Relaxed surfaces of AlZr6N8 (Fm-3m)

Miller indices refer to the conventional cell with roughly a = 9.0 Å. A slab's termination, or an adsorbate's site, needn't be the most stable one. Unless it was free, the lattice is the bulk crystal's, which may come from another functional.

A (100) slab (3 Al, 24 N and 18 Zr atoms), relaxed in r2SCAN with the first 15 atoms held:
45
Lattice="6.3696 0 0 0 6.3696 0 0 0 26.4209" pbc="T T F"
N 3.185 3.185 12.004
N 3.185 0 12.165
Zr 1.592 1.592 12.165
Zr 4.777 1.592 12.165
N 0 3.185 12.165
Zr 1.592 4.777 12.165
Zr 4.777 4.777 12.165
N 0 0 12.326
Al 0 0 14.417
Zr 3.185 0 14.417
N 1.479 1.479 14.417
N 4.891 1.479 14.417
Zr 0 3.185 14.417
N 1.479 4.891 14.417
N 4.891 4.891 14.417
N 0 0 7.462
N 3.185 0 7.63
N 0 3.185 7.63
N 3.185 3.185 7.605
Zr 1.579 1.579 7.769
Zr 4.791 1.579 7.769
Zr 1.579 4.791 7.769
Zr 4.791 4.791 7.769
Zr 3.185 0 9.935
N 1.719 1.719 9.858
N 4.651 1.719 9.858
Zr 0 3.185 9.935
N 1.719 4.651 9.858
N 4.651 4.651 9.858
Al 3.185 3.185 9.972
N 0 0 16.475
Zr 1.588 1.588 16.681
Zr 4.781 1.588 16.681
N 3.185 3.185 16.703
Zr 1.588 4.781 16.681
Zr 4.781 4.781 16.681
N 3.185 0 16.769
N 0 3.185 16.769
Al 3.185 3.185 18.693
Zr 3.185 0 18.94
N 1.749 1.749 18.85
N 4.62 1.749 18.85
Zr 0 3.185 18.94
N 1.749 4.62 18.85
N 4.62 4.62 18.85
